Relaxed point defects in AlInP2 (I-42d)

Each is one defect in a periodic cell, named by the atoms that it adds and removes. Nearby atoms may have rearranged, and its site needn't be the most stable one. Unless it was free, the lattice is the bulk crystal's, which may come from another functional.

Ca in place of one Al atom (Al11CaIn12P24, atomic moments summing to 0.5 μB), relaxed in HSE06:
48
Lattice="2.8452 -8.5356 -5.6641 2.8452 8.5356 -5.6641 8.5356 -2.8452 5.6641" pbc="T T T"
Al 5.637 -2.876 -8.438
In 8.552 0.044 -8.429
P 7.127 -1.589 -7.086
P 4.265 1.592 -7.071
P 4.261 -4.165 -7.025
Al 8.548 -2.821 -5.652
In 5.738 0.022 -5.709
In 11.374 -0.008 -5.663
In 5.705 -5.669 -5.574
Al 8.532 2.844 -5.641
In 5.704 5.627 -5.618
P 4.185 -1.425 -4.309
P 7.296 -4.229 -4.223
P 9.816 -1.413 -4.223
P 7.254 1.434 -4.228
P 4.081 4.269 -4.226
P 4.206 -7.014 -4.104
P 12.839 -4.381 -4.11
Al 2.946 0.056 -2.954
In 11.281 2.747 -2.945
Al 2.866 -5.661 -2.785
Al 8.526 -5.675 -2.808
In 11.362 -2.855 -2.787
In 5.7 -2.834 -2.817
Al 8.522 -0.003 -2.826
In 5.68 2.864 -2.812
P 1.751 -1.629 -1.833
P 9.809 -9.984 -1.584
P 7.126 -6.93 -1.362
P 4.298 -4.412 -1.385
P 9.927 -4.409 -1.37
P 7.105 -1.259 -1.399
P 4.239 1.297 -1.412
P 9.923 1.276 -1.398
P 7.104 4.445 -1.418
Ca 0.137 -0.139 -0.18
Al 11.377 -5.687 -0.006
In 8.512 -2.839 0.029
Al 5.65 0.002 -0.02
Al 11.373 0.007 -0.006
In 8.491 2.859 0.029
P 10.137 -7.148 1.393
P 6.91 -4.235 1.428
P 4.336 -1.382 1.378
P 10.085 -1.392 1.413
P 6.893 1.447 1.384
Al 5.597 -2.786 2.786
In 8.491 0.071 2.8

Ca in place of one Al atom (Al11CaIn12P24, charge -1), relaxed in HSE06:
48
Lattice="2.8452 -8.5356 -5.6641 2.8452 8.5356 -5.6641 8.5356 -2.8452 5.6641" pbc="T T T"
Al 5.644 -2.913 -8.443
P 7.131 -1.6 -7.104
P 4.284 1.591 -7.08
P 4.282 -4.2 -7.018
Al 2.856 -2.865 -5.673
Al 8.562 -2.827 -5.669
In 5.739 0.002 -5.714
In 5.646 5.693 -5.692
In 5.739 -5.702 -5.585
P 4.191 -1.433 -4.323
P 7.265 1.438 -4.255
P 7.314 -4.224 -4.234
P 9.825 -1.425 -4.228
P 4.094 4.265 -4.246
P 12.784 -4.437 -4.064
P 4.269 -6.99 -4.043
Al 2.903 -0.032 -2.929
In 5.755 -8.519 -2.762
Al 8.537 -5.687 -2.826
Al 2.89 -5.639 -2.783
In 11.345 -2.865 -2.759
In 5.695 -2.844 -2.827
Al 8.532 0.003 -2.843
In 5.682 2.853 -2.834
P 9.769 -9.966 -1.622
P 1.573 -1.411 -1.647
P 7.142 -6.922 -1.359
P 4.28 -4.38 -1.363
P 9.91 -4.426 -1.355
P 7.123 -1.269 -1.413
P 4.24 1.275 -1.446
P 9.946 1.282 -1.432
P 7.118 4.433 -1.434
In 8.536 -8.534 -0.006
Al 5.692 -5.671 0.003
In 8.503 -2.847 0.047
Al 5.652 -0.005 -0.04
Al 11.374 0.006 -0.019
In 8.493 2.828 0.002
P 4.335 -1.396 1.346
P 10.139 -7.156 1.386
P 6.926 -4.268 1.445
P 10.112 -1.408 1.403
P 6.903 1.42 1.375
In 8.547 -5.738 2.762
Al 5.597 -2.797 2.751
In 8.513 0.042 2.787
Ca 8.524 -2.851 5.647

Ca in place of one Al atom (Al11CaIn12P24, charge +1, atomic moments summing to 1 μB), relaxed in HSE06:
48
Lattice="2.8452 -8.5356 -5.6641 2.8452 8.5356 -5.6641 8.5356 -2.8452 5.6641" pbc="T T T"
Al 5.766 -2.925 -8.388
P 7.163 -1.552 -7.082
P 4.307 1.624 -7.068
P 4.26 -4.154 -7.047
Al 2.858 -2.816 -5.674
Al 8.565 -2.825 -5.655
In 5.736 0.026 -5.694
In 5.705 -5.712 -5.598
P 7.293 -4.238 -4.26
P 4.189 -1.418 -4.306
P 7.269 1.458 -4.258
P 4.128 4.284 -4.26
P 4.152 -7.066 -4.174
P 9.82 -1.395 -4.237
P 12.586 -4.61 -3.836
Al 2.935 0.052 -2.947
In 5.724 -8.477 -2.809
Al 2.89 -5.651 -2.821
Al 8.526 -5.671 -2.828
In 5.726 -2.821 -2.845
Al 8.526 0.029 -2.845
In 5.704 2.867 -2.831
In 11.288 -2.754 -2.688
P 1.658 -1.475 -1.728
P 9.856 -10.014 -1.567
P 7.131 -6.93 -1.386
P 4.307 -4.389 -1.423
P 9.897 -4.412 -1.359
P 7.126 -1.247 -1.421
P 4.253 1.308 -1.437
P 9.958 1.299 -1.432
P 7.125 4.451 -1.422
In 8.549 -8.536 -0.013
Al 5.695 -5.667 0.004
In 2.877 -2.858 -0.004
In 8.496 -2.816 0.036
Al 5.66 0.002 -0.046
Al 11.386 0.032 -0.018
In 8.428 2.771 -0.037
Ca 11.269 5.361 0.042
P 10.153 -7.133 1.367
P 6.925 -4.243 1.425
P 4.365 -1.375 1.368
P 10.115 -1.384 1.381
P 6.896 1.397 1.415
In 8.504 -5.742 2.716
Al 5.627 -2.795 2.775
In 8.539 0.024 2.797

Ca in place of one Al atom (Al11CaIn12P24, charge +3), relaxed in HSE06:
48
Lattice="2.8452 -8.5356 -5.6641 2.8452 8.5356 -5.6641 8.5356 -2.8452 5.6641" pbc="T T T"
In 8.395 -0.086 -8.695
Al 5.777 -2.929 -8.344
Al 5.369 3.121 -8.228
P 7.192 -1.584 -7.041
P 4.31 1.46 -7.041
P 4.408 -4.116 -6.841
Ca 12.917 -2.576 -5.935
In 5.812 -5.886 -5.661
Al 8.63 -2.866 -5.664
In 5.513 5.701 -5.728
Al 2.864 -2.822 -5.578
In 5.795 -0.038 -5.589
Al 2.97 2.799 -5.602
Al 8.428 2.902 -5.648
P 4.149 -7.818 -5.091
P 7.336 -4.346 -4.284
P 9.97 -1.452 -4.285
P 4.179 -1.436 -4.196
P 7.368 1.4 -4.213
P 4.181 4.231 -4.168
P 12.928 -4.476 -4.021
In 5.784 -2.878 -2.873
Al 3.035 0.044 -2.76
Al 8.659 -0.034 -2.842
In 5.914 2.919 -2.829
Al 8.458 -5.717 -2.748
In 11.364 -2.972 -2.73
In 11.26 3.012 -2.657
P 9.525 -9.194 -2.247
P 6.792 -6.861 -1.566
P 4.518 1.332 -1.456
P 4.22 -4.336 -1.439
P 7.223 -1.315 -1.446
P 9.919 -4.497 -1.336
P 10.028 1.212 -1.319
P 7.368 4.446 -1.295
P 1.479 -0.843 -1.144
In 8.278 -8.196 -0.063
Al 5.705 -0.132 -0.064
In 8.571 -2.855 0.028
In 8.644 2.659 0.215
P 4.281 -1.477 1.231
P 6.945 -4.215 1.416
P 10.262 -1.526 1.399
P 9.979 -6.99 1.471
P 6.717 0.96 1.838
Al 5.567 -2.759 2.608
In 9.065 -0.028 2.95

Ca in place of one Al atom (Al11CaIn12P24, charge +2, atomic moments summing to 0.5 μB), relaxed in HSE06:
48
Lattice="2.8452 -8.5356 -5.6641 2.8452 8.5356 -5.6641 8.5356 -2.8452 5.6641" pbc="T T T"
Al 6.086 -2.956 -8.375
P 3.996 -3.688 -7.518
P 4.345 1.606 -7.08
P 7.272 -1.513 -7.021
In 5.755 0.034 -5.671
Al 2.892 2.853 -5.675
Al 8.653 -2.827 -5.624
In 5.894 -5.897 -5.466
P 4.104 -7.096 -4.251
P 7.271 -4.189 -4.268
P 4.153 -1.38 -4.317
P 7.348 1.41 -4.253
P 4.261 4.217 -4.276
P 9.922 -1.427 -4.214
P 12.525 -4.976 -3.469
In 5.686 -2.784 -2.855
Al 2.872 0.058 -2.949
In 5.747 -8.449 -2.837
Al 8.496 -5.653 -2.825
Al 2.911 -5.646 -2.841
Al 8.608 0.003 -2.829
In 5.846 2.846 -2.817
In 11.293 -2.816 -2.596
P 1.591 -1.408 -1.644
P 9.988 -10.109 -1.46
P 7.105 -1.212 -1.456
P 4.283 1.304 -1.509
P 7.144 -6.933 -1.388
P 4.335 -4.399 -1.445
P 10.023 1.3 -1.412
P 9.774 -4.344 -1.324
P 7.217 4.43 -1.349
Al 5.627 -0.023 -0.061
In 8.593 -8.543 -0.038
Al 5.718 -5.669 0.008
Al 11.294 -5.553 -0.014
In 2.93 -2.849 -0.021
In 8.435 2.664 0.028
In 8.414 -2.753 0.06
Ca 11.117 5.12 0.292
P 10.178 -7.121 1.354
P 6.917 -4.238 1.443
P 4.393 -1.401 1.4
P 10.094 -1.362 1.376
P 6.804 1.38 1.402
In 8.525 -5.716 2.714
In 8.443 -0.017 2.749
Al 5.688 -2.784 2.836
